Relaxed structures from a DFT study of Zr(NMe2)4 adsorbed on hydroxylated anatase TiO2(001), with 4.7 terminal OH per nm²

They can include metastable forms and reference structures, such as a clean host or a free molecule. Learned potentials proposed many of the starting structures, and made any amorphous part.

A slab (C8H36N4O78Ti36Zr), relaxed in r2SCAN+rVV10 with the first 63 atoms held:
163
Lattice="11.3252 0 0 0 11.3252 0 0 0 36" pbc="T T F"
H 8.209 0.358 5
H 1.219 0.565 5.51
H 5.074 3.08 5.616
O 7.602 0.597 5.709
H 11.316 2.146 5.725
O 0.296 0.587 5.818
O 3.492 0.589 5.821
H 3.692 1.567 5.768
H 7.426 2.144 5.76
O 11.254 3.138 5.788
O 4.137 3.077 5.883
O 7.269 3.125 5.881
O 0.017 5.879 6.621
O 3.733 5.895 6.627
O 7.56 5.909 6.598
O 11.28 9.149 6.622
O 3.805 9.166 6.598
O 7.571 9.197 6.658
Ti 11.31 4.165 7.205
Ti 3.755 10.856 7.22
Ti 7.536 10.867 7.233
Ti 3.772 4.221 7.28
Ti 7.527 4.213 7.252
Ti 11.322 10.812 7.269
Ti -0.001 7.499 7.414
Ti 3.772 7.538 7.405
Ti 7.549 7.511 7.417
O 9.453 11.131 7.65
O 5.666 11.151 7.643
O 1.909 3.917 7.657
O 9.411 4.004 7.693
O 5.644 4.198 7.778
O 5.663 7.532 7.775
O 9.434 7.519 7.785
O 1.884 7.566 7.78
O 1.871 10.9 7.752
O 3.765 3.738 9.233
O 7.541 3.722 9.218
O 11.323 3.737 9.187
O 7.551 11.246 9.197
O 11.315 11.25 9.237
O 3.781 11.277 9.204
O 3.774 7.502 9.328
O 7.546 7.479 9.333
O 11.324 7.494 9.337
Ti 1.874 3.714 9.639
Ti 9.431 3.734 9.633
Ti 5.655 11.305 9.639
Ti 9.438 11.298 9.65
Ti 5.659 3.75 9.663
Ti 1.887 7.501 9.727
Ti 5.658 7.518 9.728
Ti 9.437 7.51 9.728
Ti 1.89 11.271 9.658
O 1.877 1.839 10.058
O 5.665 1.846 10.059
O 9.434 1.844 10.06
O 1.883 5.615 10.093
O 5.657 5.631 10.125
O 9.435 5.617 10.103
O 1.894 9.389 10.119
O 5.66 9.404 10.093
O 9.427 9.398 10.096
O 1.921 11.301 11.643
O 5.633 11.285 11.603
O 9.387 11.3 11.632
O 1.889 3.704 11.651
O 5.657 3.72 11.693
O 9.423 3.717 11.679
O 1.886 7.514 11.7
O 5.668 7.529 11.697
O 9.438 7.518 11.695
Ti 5.651 9.408 12.033
Ti 9.493 9.419 12.044
Ti 1.856 1.843 12.083
Ti 5.635 1.827 12.064
Ti 9.417 1.858 12.079
Ti 1.867 5.59 12.077
Ti 5.68 5.594 12.108
Ti 9.468 5.617 12.118
Ti 1.817 9.408 12.052
O 0.017 5.612 12.415
O 3.756 9.427 12.447
O 7.548 9.411 12.429
O 11.317 9.479 12.4
O 11.303 1.743 12.508
O 3.742 1.836 12.544
O 7.527 1.804 12.492
O 3.808 5.68 12.498
O 7.545 5.658 12.56
O 5.65 1.415 13.962
O 1.94 5.631 14.017
O 9.462 9.434 14.017
O 1.84 9.533 14.029
O 5.652 9.475 14.004
O 1.863 1.773 14.139
O 9.367 1.817 14.109
O 5.654 5.727 14.125
O 9.46 5.701 14.071
H 10.169 3.762 14.334
Ti 7.551 9.398 14.305
Ti 3.751 9.451 14.323
Ti 7.521 1.403 14.45
Ti 3.793 1.437 14.496
Ti 0.01 1.724 14.519
O 11.122 3.722 14.505
Ti 0.103 5.771 14.527
Ti 3.817 6.05 14.454
Ti 7.59 6.023 14.538
Ti 11.317 9.36 14.517
O 0.034 7.562 14.551
O 3.73 7.75 15.003
O 7.563 7.75 15.085
O 7.633 11.065 15.089
O 11.194 11.286 15.111
O 3.716 11.091 15.173
O 4.122 2.542 15.871
O 7.084 2.491 15.89
H 6.117 2.521 16.046
H 3.924 3.523 15.972
H 7.452 4.058 16.05
O 7.615 5.037 16.013
O 3.6 5.058 16.023
H 2.702 5.195 16.371
O 0.472 5.635 16.358
H 1.46 3.441 16.479
H 10.008 3.835 16.524
H 1.554 7.753 16.634
N 11.323 9.194 16.632
N 11.181 2.048 16.659
H 9.326 8.478 16.707
H 0.239 4.826 16.818
H 2.093 9.439 16.779
H 1.946 1.822 16.892
H 9.133 2.42 17.039
H 10.553 7.261 17.028
C 1.167 2.562 17.061
C 10.098 2.922 17.118
C 1.32 8.726 17.07
C 10.287 8.307 17.19
H 7.768 9.599 17.294
Zr 10.754 11.256 17.253
H 2.515 0.072 17.72
H 6.841 11.05 17.681
C 7.673 10.414 18.008
H 1.174 2.817 18.128
N 8.902 11.17 18.126
H 10.249 3.212 18.166
H 1.341 8.634 18.162
H 10.176 8.472 18.271
N 0.727 11.216 18.845
C 2.173 11.318 18.754
H 7.987 1.609 18.876
H 7.403 9.971 18.978
C 8.751 0.868 19.15
H 2.658 10.432 19.186
H 2.549 0.872 19.296
H 9.688 1.409 19.322
H 8.462 0.42 20.111
C 0.336 10.943 20.217
H 10.587 10.777 20.298
H 0.84 10.041 20.593
H 0.609 0.445 20.89

A slab (C8H36N4O78Ti36Zr), relaxed in r2SCAN+rVV10 with the first 63 atoms held:
163
Lattice="11.3252 0 0 0 11.3252 0 0 0 36" pbc="T T F"
H 8.209 0.358 5
H 1.219 0.565 5.51
H 5.074 3.08 5.616
O 7.602 0.597 5.709
H 11.316 2.146 5.725
O 0.296 0.587 5.818
O 3.492 0.589 5.821
H 3.692 1.567 5.768
H 7.426 2.144 5.76
O 11.254 3.138 5.788
O 4.137 3.077 5.883
O 7.269 3.125 5.881
O 0.017 5.879 6.621
O 3.733 5.895 6.627
O 7.56 5.909 6.598
O 11.28 9.149 6.622
O 3.805 9.166 6.598
O 7.571 9.197 6.658
Ti 11.31 4.165 7.205
Ti 3.755 10.856 7.22
Ti 7.536 10.867 7.233
Ti 3.772 4.221 7.28
Ti 7.527 4.213 7.252
Ti 11.322 10.812 7.269
Ti -0.001 7.499 7.414
Ti 3.772 7.538 7.405
Ti 7.549 7.511 7.417
O 9.453 11.131 7.65
O 5.666 11.151 7.643
O 1.909 3.917 7.657
O 9.411 4.004 7.693
O 5.644 4.198 7.778
O 5.663 7.532 7.775
O 9.434 7.519 7.785
O 1.884 7.566 7.78
O 1.871 10.9 7.752
O 3.765 3.738 9.233
O 7.541 3.722 9.218
O 11.323 3.737 9.187
O 7.551 11.246 9.197
O 11.315 11.25 9.237
O 3.781 11.277 9.204
O 3.774 7.502 9.328
O 7.546 7.479 9.333
O 11.324 7.494 9.337
Ti 1.874 3.714 9.639
Ti 9.431 3.734 9.633
Ti 5.655 11.305 9.639
Ti 9.438 11.298 9.65
Ti 5.659 3.75 9.663
Ti 1.887 7.501 9.727
Ti 5.658 7.518 9.728
Ti 9.437 7.51 9.728
Ti 1.89 11.271 9.658
O 1.877 1.839 10.058
O 5.665 1.846 10.059
O 9.434 1.844 10.06
O 1.883 5.615 10.093
O 5.657 5.631 10.125
O 9.435 5.617 10.103
O 1.894 9.389 10.119
O 5.66 9.404 10.093
O 9.427 9.398 10.096
O 1.929 11.297 11.645
O 5.655 11.283 11.598
O 9.393 11.298 11.626
O 1.883 3.709 11.65
O 5.655 3.723 11.697
O 9.434 3.714 11.677
O 1.887 7.51 11.705
O 5.658 7.534 11.689
O 9.437 7.521 11.698
Ti 5.662 9.411 12.034
Ti 9.496 9.418 12.045
Ti 1.856 1.843 12.075
Ti 5.658 1.831 12.057
Ti 9.451 1.849 12.081
Ti 1.848 5.583 12.09
Ti 5.67 5.605 12.107
Ti 9.457 5.606 12.107
Ti 1.823 9.405 12.052
O 0.007 5.63 12.42
O 3.764 9.434 12.445
O 7.556 9.414 12.441
O 11.323 9.486 12.41
O 0 1.745 12.491
O 3.76 1.835 12.523
O 7.55 1.818 12.498
O 3.773 5.67 12.509
O 7.536 5.654 12.529
O 5.669 1.364 13.941
O 1.851 9.491 14.032
O 5.658 9.458 14.007
O 9.473 9.492 14.023
O 9.405 1.723 14.11
O 1.884 1.801 14.129
O 1.92 5.578 14.1
O 9.414 5.678 14.063
O 5.647 5.851 14.063
Ti 3.763 9.444 14.319
Ti 7.562 9.405 14.324
Ti 7.542 1.374 14.436
H 10.116 3.743 14.428
Ti 3.761 6.056 14.447
Ti 3.811 1.424 14.453
O 11.082 3.708 14.479
Ti 0.026 5.764 14.549
Ti 7.554 6.047 14.514
O 0.003 7.562 14.527
Ti 0.001 9.374 14.515
Ti 0.045 1.744 14.555
O 3.725 7.747 15.022
O 7.589 7.759 15.092
O 7.594 11.048 15.147
O 3.695 11.086 15.152
O 0.006 11.279 15.159
O 4.176 2.533 15.817
O 7.11 2.512 15.829
H 4.008 3.524 15.908
H 6.14 2.512 15.979
H 7.422 4.086 16.024
O 3.955 5.054 16.027
O 7.463 5.077 16.009
H 4.818 5.229 16.431
O 0.001 5.569 16.375
H 1.47 7.512 16.384
N 0.085 2.097 16.641
H 1.321 3.829 16.648
H 9.961 7.582 16.587
N 0.109 9.143 16.655
H 9.3 2.189 16.802
H 10.106 3.771 16.753
H 2.176 2.303 16.871
H 9.337 9.184 16.902
H 0.05 6.297 16.997
H 2.184 8.975 17.027
C 10.18 2.746 17.119
C 1.263 2.842 17.108
C 1.285 8.354 17.051
C 10.179 8.521 17.103
H 8.672 11.244 17.167
Zr 0.332 11.294 17.304
H 3.603 1.087 17.529
H 1.173 7.974 18.074
H 10.178 2.777 18.216
H 1.216 2.979 18.197
H 10.203 8.34 18.186
H 4.131 10.857 18.168
C 8.763 0.018 18.252
C 3.442 0.373 18.331
N 2.07 11.242 18.382
H 8.232 0.936 18.536
N 10.149 0.057 18.675
H 8.229 10.494 18.705
H 3.726 0.851 19.279
H 2.606 9.453 19.383
H 0.892 9.867 19.493
C 1.904 10.293 19.473
C 10.251 0.315 20.097
H 11.287 0.455 20.403
H 9.7 1.228 20.363
H 2.074 10.77 20.448
H 9.822 10.819 20.691

A slab (C8H36N4O78Ti36Zr), relaxed in r2SCAN+rVV10 with the first 63 atoms held:
163
Lattice="11.3252 0 0 0 11.3252 0 0 0 36" pbc="T T F"
H 8.209 0.358 5
H 1.219 0.565 5.51
H 5.074 3.08 5.616
O 7.602 0.597 5.709
H 11.316 2.146 5.725
O 0.296 0.587 5.818
O 3.492 0.589 5.821
H 3.692 1.567 5.768
H 7.426 2.144 5.76
O 11.254 3.138 5.788
O 4.137 3.077 5.883
O 7.269 3.125 5.881
O 0.017 5.879 6.621
O 3.733 5.895 6.627
O 7.56 5.909 6.598
O 11.28 9.149 6.622
O 3.805 9.166 6.598
O 7.571 9.197 6.658
Ti 11.31 4.165 7.205
Ti 3.755 10.856 7.22
Ti 7.536 10.867 7.233
Ti 3.772 4.221 7.28
Ti 7.527 4.213 7.252
Ti 11.322 10.812 7.269
Ti -0.001 7.499 7.414
Ti 3.772 7.538 7.405
Ti 7.549 7.511 7.417
O 9.453 11.131 7.65
O 5.666 11.151 7.643
O 1.909 3.917 7.657
O 9.411 4.004 7.693
O 5.644 4.198 7.778
O 5.663 7.532 7.775
O 9.434 7.519 7.785
O 1.884 7.566 7.78
O 1.871 10.9 7.752
O 3.765 3.738 9.233
O 7.541 3.722 9.218
O 11.323 3.737 9.187
O 7.551 11.246 9.197
O 11.315 11.25 9.237
O 3.781 11.277 9.204
O 3.774 7.502 9.328
O 7.546 7.479 9.333
O 11.324 7.494 9.337
Ti 1.874 3.714 9.639
Ti 9.431 3.734 9.633
Ti 5.655 11.305 9.639
Ti 9.438 11.298 9.65
Ti 5.659 3.75 9.663
Ti 1.887 7.501 9.727
Ti 5.658 7.518 9.728
Ti 9.437 7.51 9.728
Ti 1.89 11.271 9.658
O 1.877 1.839 10.058
O 5.665 1.846 10.059
O 9.434 1.844 10.06
O 1.883 5.615 10.093
O 5.657 5.631 10.125
O 9.435 5.617 10.103
O 1.894 9.389 10.119
O 5.66 9.404 10.093
O 9.427 9.398 10.096
O 5.651 11.289 11.627
O 9.464 11.294 11.648
O 1.896 3.733 11.658
O 5.667 3.733 11.692
O 9.409 3.732 11.66
O 1.896 7.49 11.688
O 5.649 7.531 11.673
O 9.397 7.498 11.688
O 1.864 11.28 11.654
Ti 5.639 9.424 12.027
Ti 9.492 9.415 12.042
Ti 1.882 1.849 12.08
Ti 5.662 1.851 12.085
Ti 9.463 1.867 12.095
Ti 1.864 5.597 12.104
Ti 5.648 5.615 12.089
Ti 9.424 5.598 12.097
Ti 1.808 9.403 12.053
O 11.311 9.332 12.415
O 3.746 9.409 12.443
O 7.546 9.423 12.413
O 3.803 1.804 12.488
O 7.56 1.769 12.507
O 0 1.883 12.467
O 3.752 5.628 12.527
O 7.536 5.613 12.532
O 11.306 5.641 12.53
O 1.934 1.71 13.988
O 5.633 6.007 13.992
O 1.836 9.34 14.035
O 5.649 9.396 13.991
O 9.445 9.353 14.015
O 5.677 1.682 14.056
O 9.417 1.856 14.105
O 9.4 5.705 14.117
O 1.894 5.788 14.129
Ti 3.747 9.395 14.325
Ti 7.543 9.392 14.283
Ti 3.79 1.423 14.478
Ti 7.586 1.436 14.462
Ti 0.044 1.695 14.502
Ti 11.262 5.754 14.53
Ti 7.504 6.039 14.482
Ti 3.755 6.082 14.467
Ti 11.304 9.431 14.524
O 11.246 11.238 14.579
O 0.057 3.81 14.67
O 7.577 7.734 15.049
O 7.582 11.078 15.044
O 11.211 7.542 15.122
O 3.742 7.75 15.145
O 3.757 11.055 15.083
H 0.458 3.645 15.539
O 4.146 4.948 15.888
O 7.233 5.008 15.933
O 3.702 2.389 15.994
O 7.419 2.448 16.035
H 3.804 3.379 16.012
H 7.365 4.016 15.986
H 5.106 4.963 16.068
O 0.636 1.922 16.277
H 1.587 1.93 16.462
H 6.603 2.235 16.509
H 1.739 10.764 16.576
N 11.242 5.533 16.736
N 11.292 9.599 16.658
H 9.488 10.715 16.698
H 1.689 4.326 16.775
H 2.003 9.02 16.772
H 1.963 6.06 16.852
H 9.298 4.762 17.05
H 10.569 3.532 17.067
H 7.932 9.521 17.085
C 1.358 9.858 17.057
H 10.909 0.273 17.237
C 1.289 5.266 17.177
C 10.328 4.56 17.349
Zr 10.578 7.594 17.256
C 10.419 10.623 17.257
H 6.689 8.299 17.373
C 7.621 8.727 17.762
N 8.644 7.713 17.915
H 1.421 9.984 18.142
H 1.335 5.194 18.269
H 7.365 6.064 18.282
H 10.187 10.372 18.303
H 10.406 4.61 18.444
H 2.231 7.468 18.468
H 7.398 9.199 18.731
C 8.145 6.653 18.779
H 8.942 5.972 19.081
N 0.214 7.673 19.091
C 1.637 7.596 19.372
H 7.723 7.079 19.701
H 1.99 8.509 19.872
H 1.866 6.757 20.044
H 9.77 8.066 20.174
C 10.838 7.944 20.339
H 11.217 8.866 20.804
H 10.99 7.133 21.067

A slab (C8H36N4O78Ti36Zr), relaxed in r2SCAN+rVV10 with the first 63 atoms held:
163
Lattice="11.3252 0 0 0 11.3252 0 0 0 36" pbc="T T F"
H 8.209 0.358 5
H 1.219 0.565 5.51
H 5.074 3.08 5.616
O 7.602 0.597 5.709
H 11.316 2.146 5.725
O 0.296 0.587 5.818
O 3.492 0.589 5.821
H 3.692 1.567 5.768
H 7.426 2.144 5.76
O 11.254 3.138 5.788
O 4.137 3.077 5.883
O 7.269 3.125 5.881
O 0.017 5.879 6.621
O 3.733 5.895 6.627
O 7.56 5.909 6.598
O 11.28 9.149 6.622
O 3.805 9.166 6.598
O 7.571 9.197 6.658
Ti 11.31 4.165 7.205
Ti 3.755 10.856 7.22
Ti 7.536 10.867 7.233
Ti 3.772 4.221 7.28
Ti 7.527 4.213 7.252
Ti 11.322 10.812 7.269
Ti -0.001 7.499 7.414
Ti 3.772 7.538 7.405
Ti 7.549 7.511 7.417
O 9.453 11.131 7.65
O 5.666 11.151 7.643
O 1.909 3.917 7.657
O 9.411 4.004 7.693
O 5.644 4.198 7.778
O 5.663 7.532 7.775
O 9.434 7.519 7.785
O 1.884 7.566 7.78
O 1.871 10.9 7.752
O 3.765 3.738 9.233
O 7.541 3.722 9.218
O 11.323 3.737 9.187
O 7.551 11.246 9.197
O 11.315 11.25 9.237
O 3.781 11.277 9.204
O 3.774 7.502 9.328
O 7.546 7.479 9.333
O 11.324 7.494 9.337
Ti 1.874 3.714 9.639
Ti 9.431 3.734 9.633
Ti 5.655 11.305 9.639
Ti 9.438 11.298 9.65
Ti 5.659 3.75 9.663
Ti 1.887 7.501 9.727
Ti 5.658 7.518 9.728
Ti 9.437 7.51 9.728
Ti 1.89 11.271 9.658
O 1.877 1.839 10.058
O 5.665 1.846 10.059
O 9.434 1.844 10.06
O 1.883 5.615 10.093
O 5.657 5.631 10.125
O 9.435 5.617 10.103
O 1.894 9.389 10.119
O 5.66 9.404 10.093
O 9.427 9.398 10.096
O 5.656 11.278 11.599
O 9.439 11.3 11.638
O 1.929 3.721 11.651
O 5.665 3.726 11.694
O 9.373 3.724 11.659
O 1.843 7.51 11.694
O 5.665 7.527 11.697
O 9.457 7.511 11.703
O 1.87 11.298 11.657
Ti 5.653 9.407 12.034
Ti 9.485 9.414 12.046
Ti 5.654 1.824 12.06
Ti 1.885 1.857 12.092
Ti 9.437 1.865 12.082
Ti 1.881 5.593 12.084
Ti 5.671 5.591 12.112
Ti 9.42 5.588 12.113
Ti 1.812 9.41 12.063
O 3.75 9.428 12.438
O 7.559 9.418 12.44
O 3.775 1.823 12.504
O 7.544 1.809 12.488
O 11.316 1.891 12.51
O 11.316 5.524 12.483
O 3.794 5.681 12.505
O 11.307 9.455 12.471
O 7.529 5.669 12.562
O 5.664 1.385 13.946
O 1.908 5.763 14
O 1.844 9.437 14.032
O 5.651 9.44 13.995
O 9.459 9.454 14.041
O 9.401 1.749 14.076
O 1.912 1.775 14.067
O 5.635 5.721 14.134
O 9.433 5.668 14.069
Ti 3.747 9.425 14.322
Ti 7.542 9.4 14.327
Ti 7.535 1.393 14.434
Ti 3.792 1.416 14.473
Ti 0.002 1.558 14.501
Ti 0.007 5.901 14.458
Ti 3.781 6.051 14.467
Ti 11.289 9.422 14.544
Ti 7.56 6.021 14.565
O 0.004 7.608 14.803
O 3.754 7.742 15.059
O 7.573 7.745 15.1
O 7.585 11.053 15.115
O 0.046 11.241 15.067
O 3.709 11.061 15.154
O 4.149 2.53 15.83
O 7.121 2.54 15.815
H 3.903 3.502 15.925
H 6.155 2.583 15.975
O 3.456 4.986 15.969
O 0.225 5.063 16.044
O 11.304 2.506 16.054
H 7.529 4.093 16.079
O 7.597 5.083 16.063
H 0.092 4.081 16.159
H 2.502 4.944 16.16
H 2.015 9.694 16.62
H 1.643 7.961 16.755
H 9.418 8.258 16.846
N 11.275 9.268 16.775
H 0.166 1.969 16.9
H 9.213 0.906 17.017
C 1.359 8.961 17.096
H 10.813 7.224 17.217
C 10.394 8.227 17.331
H 2.361 0.388 17.48
H 7.618 0.36 17.523
H 2.422 2.131 17.555
C 8.562 0.774 17.891
C 2.082 1.245 18.102
H 1.572 8.982 18.184
N 0.638 1.282 18.337
H 8.365 1.775 18.297
H 10.217 8.367 18.42
Zr 11.075 10.701 18.434
H 0.525 3.377 18.623
N 9.185 11.234 18.878
H 2.648 1.19 19.042
C 0.272 2.442 19.141
H 10.524 2.444 19.335
H 7.394 10.546 19.742
H 0.586 7.851 19.867
C 8.344 11.015 20.03
H 0.803 2.45 20.103
N 0.298 9.905 20.236
H 8.098 0.638 20.53
C 0.637 8.571 20.684
H 8.843 10.364 20.748
H 0.04 0.523 21.015
H 1.653 8.534 21.101
C 0.361 10.854 21.335
H 11.274 8.232 21.47
H 1.38 10.943 21.738
H 11.03 10.547 22.162

A slab (C8H36N4O78Ti36Zr), relaxed in r2SCAN+rVV10 with the first 63 atoms held:
163
Lattice="11.3252 0 0 0 11.3252 0 0 0 36" pbc="T T F"
H 8.209 0.358 5
H 1.219 0.565 5.51
H 5.074 3.08 5.616
O 7.602 0.597 5.709
H 11.316 2.146 5.725
O 0.296 0.587 5.818
O 3.492 0.589 5.821
H 3.692 1.567 5.768
H 7.426 2.144 5.76
O 11.254 3.138 5.788
O 4.137 3.077 5.883
O 7.269 3.125 5.881
O 0.017 5.879 6.621
O 3.733 5.895 6.627
O 7.56 5.909 6.598
O 11.28 9.149 6.622
O 3.805 9.166 6.598
O 7.571 9.197 6.658
Ti 11.31 4.165 7.205
Ti 3.755 10.856 7.22
Ti 7.536 10.867 7.233
Ti 3.772 4.221 7.28
Ti 7.527 4.213 7.252
Ti 11.322 10.812 7.269
Ti -0.001 7.499 7.414
Ti 3.772 7.538 7.405
Ti 7.549 7.511 7.417
O 9.453 11.131 7.65
O 5.666 11.151 7.643
O 1.909 3.917 7.657
O 9.411 4.004 7.693
O 5.644 4.198 7.778
O 5.663 7.532 7.775
O 9.434 7.519 7.785
O 1.884 7.566 7.78
O 1.871 10.9 7.752
O 3.765 3.738 9.233
O 7.541 3.722 9.218
O 11.323 3.737 9.187
O 7.551 11.246 9.197
O 11.315 11.25 9.237
O 3.781 11.277 9.204
O 3.774 7.502 9.328
O 7.546 7.479 9.333
O 11.324 7.494 9.337
Ti 1.874 3.714 9.639
Ti 9.431 3.734 9.633
Ti 5.655 11.305 9.639
Ti 9.438 11.298 9.65
Ti 5.659 3.75 9.663
Ti 1.887 7.501 9.727
Ti 5.658 7.518 9.728
Ti 9.437 7.51 9.728
Ti 1.89 11.271 9.658
O 1.877 1.839 10.058
O 5.665 1.846 10.059
O 9.434 1.844 10.06
O 1.883 5.615 10.093
O 5.657 5.631 10.125
O 9.435 5.617 10.103
O 1.894 9.389 10.119
O 5.66 9.404 10.093
O 9.427 9.398 10.096
O 5.638 11.284 11.604
O 9.444 11.295 11.639
O 1.851 3.715 11.669
O 5.686 3.719 11.695
O 9.429 3.721 11.677
O 1.884 7.509 11.678
O 5.641 7.522 11.689
O 9.452 7.517 11.679
O 1.885 11.289 11.652
Ti 1.889 9.408 12.046
Ti 5.644 9.41 12.03
Ti 9.44 9.415 12.03
Ti 5.644 1.833 12.075
Ti 1.891 1.853 12.104
Ti 9.426 1.865 12.097
Ti 1.891 5.599 12.107
Ti 5.639 5.592 12.124
Ti 9.447 5.601 12.106
O 3.765 9.403 12.449
O 7.548 9.408 12.424
O 7.548 1.8 12.508
O 3.768 1.859 12.522
O 3.762 5.533 12.538
O 7.56 5.608 12.547
O 11.319 5.576 12.537
O -0.001 9.411 12.457
O 11.307 1.825 12.562
O 5.664 1.419 13.972
O 5.672 5.954 14.04
O 9.458 6 14.046
O 1.855 6.062 14.016
O 1.87 9.428 14.015
O 9.441 9.415 13.988
O 5.663 9.474 13.984
O 1.894 1.638 14.056
O 9.394 1.724 14.095
Ti 7.54 9.427 14.338
Ti 3.776 9.436 14.385
Ti 11.319 9.481 14.378
Ti 3.783 1.42 14.518
Ti 7.534 1.397 14.468
Ti -0.001 1.506 14.515
Ti 3.773 6.088 14.54
Ti 7.541 6.119 14.478
Ti 0.006 6.196 14.486
O 11.297 11.119 15.148
O 3.782 7.848 15.227
O 7.544 7.806 15.155
O 3.744 11.064 15.207
O 7.602 11.064 15.151
O 11.317 7.85 15.296
O 3.671 5.017 15.826
O 7.12 2.543 15.872
O 0.046 2.643 15.879
O 4.035 2.551 15.852
H 0.109 3.625 15.934
H 3.866 3.573 15.88
H 7.449 4.046 15.905
O 7.598 5.04 15.896
O 0.048 5.307 16.043
H 6.159 2.554 16.052
H 2.432 7.579 16.534
H 9.222 8.705 16.63
H 1.241 9.572 17.136
H 8.792 5.427 17.188
H 2.999 9.637 17.4
H 9.943 10.112 17.44
N 2.147 7.691 17.513
H 10.082 3.481 17.617
C 9.507 9.114 17.597
H 1.797 4.305 17.673
Zr 0.064 6.514 17.697
C 2.067 9.153 17.709
H 3.473 6.126 17.988
N 9.303 5.393 18.082
H 4.186 7.741 18.097
H 8.587 9.254 18.186
C 3.283 7.153 18.291
N 10.432 8.225 18.258
H 8.482 3.455 18.372
C 9.456 3.954 18.371
C 1.63 4.269 18.754
H 8.17 7.024 18.779
H 1.901 9.368 18.764
H 1.149 3.308 18.984
C 8.412 6.007 19.078
H 2.621 4.272 19.228
N 0.825 5.394 19.217
H 7.485 5.432 19.176
H 9.924 3.833 19.348
H 3.044 7.19 19.354
C 10.722 8.646 19.611
H 11.066 9.69 19.64
H 8.909 6.034 20.051
H 0.194 8.038 20.055
H 9.84 8.572 20.268
C 0.708 5.394 20.655
H 0.318 4.432 21.02
H 0.03 6.174 21.003
H 1.683 5.545 21.143

A slab (C8H36N4O78Ti36Zr), relaxed in r2SCAN+rVV10 with the first 63 atoms held:
163
Lattice="11.3252 0 0 0 11.3252 0 0 0 36" pbc="T T F"
H 8.209 0.358 5
H 1.219 0.565 5.51
H 5.074 3.08 5.616
O 7.602 0.597 5.709
H 11.316 2.146 5.725
O 0.296 0.587 5.818
O 3.492 0.589 5.821
H 3.692 1.567 5.768
H 7.426 2.144 5.76
O 11.254 3.138 5.788
O 4.137 3.077 5.883
O 7.269 3.125 5.881
O 0.017 5.879 6.621
O 3.733 5.895 6.627
O 7.56 5.909 6.598
O 11.28 9.149 6.622
O 3.805 9.166 6.598
O 7.571 9.197 6.658
Ti 11.31 4.165 7.205
Ti 3.755 10.856 7.22
Ti 7.536 10.867 7.233
Ti 3.772 4.221 7.28
Ti 7.527 4.213 7.252
Ti 11.322 10.812 7.269
Ti -0.001 7.499 7.414
Ti 3.772 7.538 7.405
Ti 7.549 7.511 7.417
O 9.453 11.131 7.65
O 5.666 11.151 7.643
O 1.909 3.917 7.657
O 9.411 4.004 7.693
O 5.644 4.198 7.778
O 5.663 7.532 7.775
O 9.434 7.519 7.785
O 1.884 7.566 7.78
O 1.871 10.9 7.752
O 3.765 3.738 9.233
O 7.541 3.722 9.218
O 11.323 3.737 9.187
O 7.551 11.246 9.197
O 11.315 11.25 9.237
O 3.781 11.277 9.204
O 3.774 7.502 9.328
O 7.546 7.479 9.333
O 11.324 7.494 9.337
Ti 1.874 3.714 9.639
Ti 9.431 3.734 9.633
Ti 5.655 11.305 9.639
Ti 9.438 11.298 9.65
Ti 5.659 3.75 9.663
Ti 1.887 7.501 9.727
Ti 5.658 7.518 9.728
Ti 9.437 7.51 9.728
Ti 1.89 11.271 9.658
O 1.877 1.839 10.058
O 5.665 1.846 10.059
O 9.434 1.844 10.06
O 1.883 5.615 10.093
O 5.657 5.631 10.125
O 9.435 5.617 10.103
O 1.894 9.389 10.119
O 5.66 9.404 10.093
O 9.427 9.398 10.096
O 5.622 11.281 11.6
O 9.446 11.302 11.642
O 1.859 3.719 11.669
O 5.663 3.722 11.698
O 9.44 3.727 11.678
O 1.885 7.495 11.697
O 5.662 7.518 11.689
O 9.427 7.524 11.663
O 1.893 11.29 11.652
Ti 1.897 9.403 12.047
Ti 5.643 9.409 12.037
Ti 9.434 9.422 12.03
Ti 1.874 1.843 12.113
Ti 5.622 1.83 12.068
Ti 9.453 1.872 12.101
Ti 1.893 5.584 12.116
Ti 5.654 5.597 12.123
Ti 9.429 5.614 12.083
O 7.542 9.424 12.431
O 11.323 9.412 12.429
O 7.548 1.8 12.492
O 3.757 1.856 12.527
O 7.557 5.596 12.536
O 11.319 5.619 12.531
O 3.771 9.378 12.453
O 11.31 1.838 12.56
O 3.764 5.587 12.555
O 5.651 1.364 13.946
O 9.444 6.089 13.975
O 1.878 9.446 13.994
O 5.661 9.447 13.994
O 9.437 9.408 13.978
O 1.892 1.62 14.073
O 9.398 1.748 14.123
O 1.829 5.818 14.115
O 5.705 5.932 14.059
Ti 7.544 9.42 14.349
Ti 11.323 9.442 14.344
Ti 7.522 1.383 14.409
Ti 3.77 9.385 14.401
Ti 3.78 1.363 14.519
Ti 3.788 6.054 14.545
Ti 7.565 6.128 14.488
Ti 11.31 6.111 14.47
Ti 0.007 1.471 14.575
O 0.03 7.782 15.128
O 7.607 11.07 15.142
O 3.748 7.793 15.221
O 7.551 7.804 15.171
O 3.74 11.024 15.216
O 11.284 11.076 15.155
O 7.073 2.583 15.769
H 3.999 3.497 15.845
O 3.85 4.91 15.781
O 4.091 2.46 15.882
H 7.531 4.08 15.862
O 7.888 5.015 15.875
H 9.829 5.023 15.941
O 10.815 5.031 15.95
O 0.087 2.462 16.02
H 6.111 2.573 15.958
H 2.334 4.686 16.767
H 8.787 2.494 16.856
H 10.035 0.515 17.23
H 1.037 6.645 17.244
H 9.996 6.694 17.408
H 1.076 0.826 17.487
N 1.935 4.783 17.711
H 2.748 6.742 17.709
H 8.354 0.367 17.777
N 9.14 2.344 17.8
Zr 11.227 3.551 17.753
C 9.303 0.883 17.947
C 1.796 6.24 17.91
H 3.197 3.23 18.378
H 3.928 4.848 18.417
C 9.763 6.413 18.432
C 1.322 0.964 18.539
H 7.134 2.266 18.484
H 7.89 3.88 18.508
H 2.418 0.943 18.632
C 3.01 4.281 18.59
H 8.67 6.444 18.551
C 8.058 2.818 18.68
N 10.296 5.109 18.762
H 1.488 6.432 18.938
H 9.659 0.672 18.956
H 0.932 0.099 19.096
N 0.773 2.211 19.063
H 10.183 7.185 19.096
H 2.708 4.393 19.632
H 8.345 2.662 19.72
C 10.055 4.828 20.166
H 10.301 3.793 20.421
H 8.996 4.972 20.429
C 1.128 2.328 20.463
H 2.205 2.166 20.611
H 10.645 5.486 20.824
H 0.889 3.313 20.865
H 0.606 1.575 21.074
